Relaxed crystal structures

Sb6O13 (Imm2), relaxed in r2SCANh:
{"group": "Imm2", "cell": {"a": 7.214, "b": 7.234, "c": 10.384}, "sites": [["Sb", "4c", 0.2342, 0, 0], ["Sb", "4c", 0.2498, 0, 0.4854], ["Sb", "4d", 0, 0.2529, 0.2398], ["O", "2a", 0, 0, 0.1663], ["O", "2a", 0, 0, 0.5523], ["O", "2a", 0, 0, 0.9111], ["O", "2b", 0, 0.5, 0.3035], ["O", "2b", 0, 0.5, 0.9216], ["O", "8e", 0.19, 0.2885, 0.1046], ["O", "8e", 0.1953, 0.2067, 0.3654]]}

Lu3Sb5O12 (I-43m), relaxed in r2SCANh:
{"group": "I-43m", "cell": {"a": 10.646}, "sites": [["Lu", "12d", 0.25, 0.5, 0], ["Sb", "8c", 0.2591, 0.2591, 0.2591], ["Sb", "12e", 0.283, 0, 0], ["O", "24g", 0.1397, 0.1397, 0.3408], ["O", "24g", 0.1008, 0.1008, 0.601]]}

Ba2LuSbO6 (Fm-3m), relaxed in r2SCANh:
{"group": "Fm-3m", "cell": {"a": 8.346}, "sites": [["Ba", "8c", 0.25, 0.25, 0.25], ["Lu", "4b", 0.5, 0.5, 0.5], ["Sb", "4a", 0, 0, 0], ["O", "24e", 0.2378, 0, 0]]}

LuSbO4 (P2/c), relaxed in r2SCANh:
{"group": "P2/c", "cell": {"a": 5.004, "b": 5.642, "c": 5.265, "beta": 94.8}, "sites": [["Lu", "2e", 0, 0.811, 0.25], ["Sb", "2f", 0.5, 0.3328, 0.25], ["O", "4g", 0.2849, 0.4093, 0.5473], ["O", "4g", 0.242, 0.1111, 0.1045]]}

LuHfSbO6 (P2/c), relaxed in r2SCANh:
{"group": "P2/c", "cell": {"a": 7.429, "b": 5.258, "c": 11.112, "beta": 104.03}, "sites": [["Lu", "2e", 0, 0.7564, 0.25], ["Lu", "2f", 0.5, 0.695, 0.25], ["Hf", "4g", 0.2171, 0.1892, 0.0825], ["Sb", "4g", 0.2746, 0.2636, 0.3868], ["O", "4g", 0.1599, 0.5727, 0.4357], ["O", "4g", 0.5216, 0.372, 0.3844], ["O", "4g", 0.2863, 0.9808, 0.2686], ["O", "4g", 0.3592, 0.1286, 0.5552], ["O", "4g", 0.0464, 0.0668, 0.3987], ["O", "4g", 0.2, 0.4537, 0.222]]}

BiSbO4 (C2/c), relaxed in r2SCANh:
{"group": "C2/c", "cell": {"a": 12.028, "b": 4.898, "c": 5.485, "beta": 104.89}, "sites": [["Bi", "4e", 0, 0.2632, 0.25], ["Sb", "4c", 0.25, 0.25, 0], ["O", "8f", 0.1888, 0.0397, 0.6836], ["O", "8f", 0.0964, 0.4082, 0.9613]]}

Hf4Sb2O13 (Ima2), relaxed in r2SCANh:
{"group": "Ima2", "cell": {"a": 31.236, "b": 4.893, "c": 5.428}, "sites": [["Hf", "4a", 0, 0, 0.2], ["Sb", "8c", 0.0845, 0.999, 0.8131], ["Hf", "8c", 0.1751, 0.9837, 0.1655], ["Hf", "4b", 0.25, 0.9941, 0.7507], ["O", "4b", 0.25, 0.3775, 0.6141], ["O", "8c", 0.1836, 0.3398, 0.3285], ["O", "8c", 0.1061, 0.2893, 0.603], ["O", "8c", 0.0301, 0.3029, 0.3841], ["O", "8c", 0.0499, 0.7599, 0.578], ["O", "8c", 0.1288, 0.7482, 0.3898], ["O", "8c", 0.2095, 0.8128, 0.4653]]}

LuHfSbO6 (P2/c), relaxed in r2SCANh:
{"group": "P2/c", "cell": {"a": 7.43, "b": 5.183, "c": 11.244, "beta": 105.76}, "sites": [["Hf", "2e", 0, 0.7336, 0.25], ["Hf", "2f", 0.5, 0.6922, 0.25], ["Lu", "4g", 0.2041, 0.1963, 0.0772], ["Sb", "4g", 0.2812, 0.2534, 0.3882], ["O", "4g", 0.1399, 0.5451, 0.4238], ["O", "4g", 0.5179, 0.3916, 0.3804], ["O", "4g", 0.297, 0.9646, 0.2728], ["O", "4g", 0.3665, 0.1405, 0.5591], ["O", "4g", 0.0523, 0.0339, 0.3866], ["O", "4g", 0.2058, 0.4769, 0.2241]]}

Pb2LuSbO6 (P21/c), relaxed in r2SCANh:
{"group": "P2_1/n", "cell": {"a": 5.877, "b": 5.79, "c": 8.21, "beta": 89.23}, "sites": [["Pb", "4e", 0.9863, 0.4764, 0.2447], ["Lu", "2d", 0, 0, 0.5], ["Sb", "2a", 0, 0, 0], ["O", "4e", 0.0603, 1.0197, 0.236], ["O", "4e", 0.7471, 0.7792, 0.0426], ["O", "4e", 0.2143, 0.739, 0.9685]]}

LuHfSbO6 (P2), relaxed in r2SCANh:
{"group": "P2", "cell": {"a": 7.449, "b": 5.212, "c": 11.131, "beta": 104.8}, "sites": [["Lu", "1a", 0, 0.75, 0], ["Lu", "1b", 0, 0.2565, 0.5], ["Hf", "1c", 0.5, 0.6945, 0], ["Hf", "1d", 0.5, 0.3092, 0.5], ["Hf", "2e", 0.2126, 0.1927, 0.8303], ["Lu", "2e", 0.2083, 0.8134, 0.3302], ["Sb", "2e", 0.2787, 0.2662, 0.1388], ["Sb", "2e", 0.2811, 0.7434, 0.6391], ["O", "2e", 0.1557, 0.5675, 0.1761], ["O", "2e", 0.1543, 0.4471, 0.6912], ["O", "2e", 0.522, 0.3887, 0.1306], ["O", "2e", 0.5177, 0.6095, 0.6322], ["O", "2e", 0.2984, 0.9769, 0.0208], ["O", "2e", 0.3013, 0.0385, 0.5245], ["O", "2e", 0.3677, 0.1464, 0.3084], ["O", "2e", 0.3698, 0.8721, 0.8128], ["O", "2e", 0.0438, 0.073, 0.1419], ["O", "2e", 0.064, 0.9568, 0.6515], ["O", "2e", 0.2143, 0.4648, 0.9696], ["O", "2e", 0.2047, 0.5429, 0.4785]]}

LuHfSbO6 (P321), relaxed in r2SCANh:
{"group": "P321", "cell": {"a": 8.942, "c": 4.857}, "sites": [["Hf", "3e", 0.3697, 0, 0], ["Lu", "3f", 0.7092, 0, 0.5], ["Sb", "1a", 0, 0, 0], ["Sb", "2d", "1/3", "2/3", 0.4977], ["O", "6g", 0.1295, 0.9171, 0.7826], ["O", "6g", 0.4485, 0.8776, 0.7311], ["O", "6g", 0.2405, 0.7838, 0.2683]]}

LuHfSbO6 (P321), relaxed in r2SCANh:
{"group": "P321", "cell": {"a": 8.913, "c": 4.951}, "sites": [["Lu", "3e", 0.3754, 0, 0], ["Hf", "3f", 0.7075, 0, 0.5], ["Sb", "1a", 0, 0, 0], ["Sb", "2d", "1/3", "2/3", 0.4992], ["O", "6g", 0.1138, 0.904, 0.776], ["O", "6g", 0.4652, 0.8773, 0.7165], ["O", "6g", 0.224, 0.7726, 0.2794]]}

LuHfSbO6 (P-31c), relaxed in r2SCANh:
{"group": "P-31c", "cell": {"a": 5.308, "c": 9.419}, "sites": [["Lu", "2b", 0, 0, 0], ["Hf", "2c", "1/3", "2/3", 0.25], ["Sb", "2d", "2/3", "1/3", 0.25], ["O", "12i", 0.3594, 0.0147, 0.1354]]}

LuHfSbO6 (P-31c), relaxed in r2SCANh:
{"group": "P-31c", "cell": {"a": 5.33, "c": 9}, "sites": [["Hf", "2b", 0, 0, 0], ["Lu", "2c", "1/3", "2/3", 0.25], ["Sb", "2d", "2/3", "1/3", 0.25], ["O", "12i", 0.3468, 0.0327, 0.1283]]}
